Relaxed structures: Pm-3m VRh3(110) on F-43m ZnS(110)

1 cell of VRh3(110) on 1 of ZnS(110), with [001] along [1-10]; the film is strained by +0.8% and +0.8% in the plane and −0.2% along its normal. The learned potential PET-MAD placed the film on the substrate, for up to three pairs of terminations. DFT then relaxed up to 6 Å on each side of the interface, with the rest of the substrate held and the rest of the film rigid, and the same atoms of each slab alone.

The interface (15 Rh, 10 S, 5 V and 10 Zn atoms), relaxed in r2SCAN+rVV10:
40
Lattice="3.7975 0 0 0 5.3705 0 0 0 44.8" pbc="T T F"
S 3.796 4.121 7.005
Zn 1.896 3.067 7.57
Zn 0.002 5.366 8.945
S 1.9 1.343 9.047
S 0.001 4.047 10.904
Zn 1.9 2.696 10.953
Zn 0 0 12.824
S 1.899 1.343 12.824
Zn 1.899 2.685 14.723
S 0 4.028 14.723
Zn 0 0 16.621
S 1.899 1.343 16.621
Zn 1.899 2.685 18.52
S 0 4.028 18.52
S 1.898 1.318 20.38
Zn 3.797 5.358 20.451
Zn 1.898 2.744 22.197
S 3.797 4.025 22.385
S 1.896 1.038 23.865
Zn 3.795 4.657 24.787
Rh 3.795 2.051 24.863
V 1.896 0.907 26.208
Rh 1.896 3.513 26.192
Rh 3.795 2.199 27.457
Rh 3.795 4.9 27.459
Rh 1.896 0.893 28.812
V 1.897 3.603 28.764
Rh 3.795 2.241 30.106
Rh 3.795 4.923 30.105
V 1.897 0.903 31.434
Rh 1.897 3.588 31.434
Rh 3.793 2.241 32.732
Rh 3.793 4.927 32.757
Rh 1.895 0.9 34.042
V 1.899 3.602 34.123
Rh 3.794 2.289 35.346
Rh 3.795 4.927 35.443
V 1.897 0.857 36.573
Rh 1.897 3.538 36.68
Rh 0.005 1.526 37.807

The strained slab of Pm-3m VRh3(110) alone (15 Rh and 5 V atoms), relaxed in r2SCAN+rVV10:
20
Lattice="3.7975 0 0 0 5.3705 0 0 0 25.92" pbc="T T F"
Rh 3.796 1.381 6.59
Rh 1.895 3.553 7.686
V 1.895 0.946 7.86
Rh 3.794 4.968 8.93
Rh 3.794 2.321 9.023
Rh 1.895 0.924 10.344
V 1.896 3.622 10.266
Rh 3.794 2.273 11.645
Rh 3.794 4.957 11.637
V 1.896 0.926 12.964
Rh 1.896 3.611 12.964
Rh 3.793 2.264 14.262
Rh 3.793 4.95 14.287
Rh 1.895 0.923 15.572
V 1.898 3.625 15.654
Rh 3.793 2.312 16.877
Rh 3.794 4.95 16.974
V 1.897 0.88 18.103
Rh 1.896 3.561 18.21
Rh 0.004 1.548 19.337

The interface (15 Rh, 10 S, 5 V and 10 Zn atoms), relaxed in r2SCAN+rVV10:
40
Lattice="3.7975 0 0 0 5.3705 0 0 0 44.8" pbc="T T F"
S 3.796 4.121 7.03
Zn 1.896 3.067 7.595
Zn 0.002 5.366 8.97
S 1.9 1.343 9.071
S 0.001 4.047 10.928
Zn 1.9 2.696 10.978
Zn 0 0 12.848
S 1.899 1.343 12.848
Zn 1.899 2.685 14.747
S 0 4.028 14.747
Zn 0 0 16.646
S 1.899 1.343 16.646
Zn 1.899 2.685 18.545
S 0 4.028 18.545
S 1.899 1.324 20.422
Zn 0 0.002 20.453
Zn 1.899 2.709 22.257
S 0 4.028 22.342
S 1.898 1.542 24.286
Zn 0.001 4.528 24.624
Rh 1.899 3.247 25.945
V 1.9 0.476 26.199
Rh 0.001 4.596 27.226
Rh 0.001 1.931 27.338
Rh 1.899 0.544 28.678
V 1.9 3.198 28.656
Rh 0.001 1.852 29.972
Rh 0.001 4.534 29.951
V 1.899 0.518 31.293
Rh 1.899 3.203 31.293
Rh 0.001 1.861 32.622
Rh 0.001 4.546 32.622
Rh 1.9 0.518 33.914
V 1.904 3.205 33.969
Rh 0 1.866 35.245
Rh 0 4.539 35.242
Rh 1.9 3.204 36.536
V 1.905 0.52 36.659
Rh 0.002 1.808 37.81
Rh 0.004 4.593 37.81

The strained slab of Pm-3m VRh3(110) alone (15 Rh and 5 V atoms), relaxed in r2SCAN+rVV10:
20
Lattice="3.7975 0 0 0 5.3705 0 0 0 25.6" pbc="T T F"
Rh 1.901 3.22 6.946
V 1.902 0.535 7.1
Rh 0.002 1.859 8.051
Rh 0.002 4.58 8.051
Rh 1.901 0.534 9.464
V 1.903 3.221 9.474
Rh 0.002 1.877 10.796
Rh 0.002 4.562 10.796
V 1.902 0.535 12.129
Rh 1.902 3.22 12.129
Rh 0.003 1.877 13.459
Rh 0.003 4.562 13.459
Rh 1.902 0.535 14.75
V 1.906 3.221 14.805
Rh 0.002 1.883 16.081
Rh 0.002 4.555 16.079
Rh 1.902 3.221 17.372
V 1.907 0.536 17.495
Rh 0.004 1.824 18.647
Rh 0.006 4.61 18.646

The interface (15 Rh, 10 S, 5 V and 10 Zn atoms), relaxed in r2SCAN+rVV10:
40
Lattice="3.7975 0 0 0 5.3705 0 0 0 44.8" pbc="T T F"
S 3.796 4.121 7.019
Zn 1.896 3.067 7.585
Zn 0.002 5.366 8.96
S 1.9 1.343 9.061
S 0.001 4.047 10.918
Zn 1.9 2.696 10.967
Zn 0 0 12.838
S 1.899 1.343 12.838
Zn 1.899 2.685 14.737
S 0 4.028 14.737
Zn 0 0 16.636
S 1.899 1.343 16.636
Zn 1.899 2.685 18.534
S 0 4.028 18.534
S 1.898 1.311 20.396
Zn 0 5.364 20.452
Zn 1.896 2.694 22.221
S 3.796 4.019 22.345
S 1.923 1.546 24.249
Zn 0.002 4.409 24.643
Rh 1.9 0.211 26.047
Rh 1.903 2.943 26.018
V 0.001 4.248 27.266
Rh 0.002 1.594 27.432
Rh 1.9 0.242 28.669
Rh 1.9 2.945 28.671
V 0.001 1.587 29.932
Rh 0.002 4.277 29.994
Rh 1.9 0.249 31.308
Rh 1.9 2.934 31.308
Rh 0.002 1.592 32.638
V 0.002 4.277 32.638
Rh 1.9 0.254 33.964
Rh 1.9 2.928 33.965
V 0.001 1.594 35.292
Rh 0.001 4.276 35.272
Rh 1.9 0.231 36.677
Rh 1.901 2.952 36.68
V 0.001 4.277 37.671
Rh 0.001 1.588 37.814

The strained slab of Pm-3m VRh3(110) alone (15 Rh and 5 V atoms), relaxed in r2SCAN+rVV10:
20
Lattice="3.7975 0 0 0 5.3705 0 0 0 25.6" pbc="T T F"
Rh 1.899 0.189 6.941
Rh 1.899 2.981 6.941
V 0.002 4.27 8.12
Rh 0 1.584 8.229
Rh 1.899 0.248 9.518
Rh 1.899 2.921 9.518
V 0.001 1.585 10.804
Rh 0 4.27 10.842
Rh 1.899 0.242 12.141
Rh 1.899 2.927 12.141
Rh 0 1.585 13.471
V 0 4.27 13.471
Rh 1.899 0.247 14.796
Rh 1.899 2.921 14.798
V 3.797 1.587 16.125
Rh 0 4.269 16.104
Rh 1.898 0.224 17.51
Rh 1.9 2.944 17.512
V 0 4.27 18.503
Rh 0 1.581 18.646
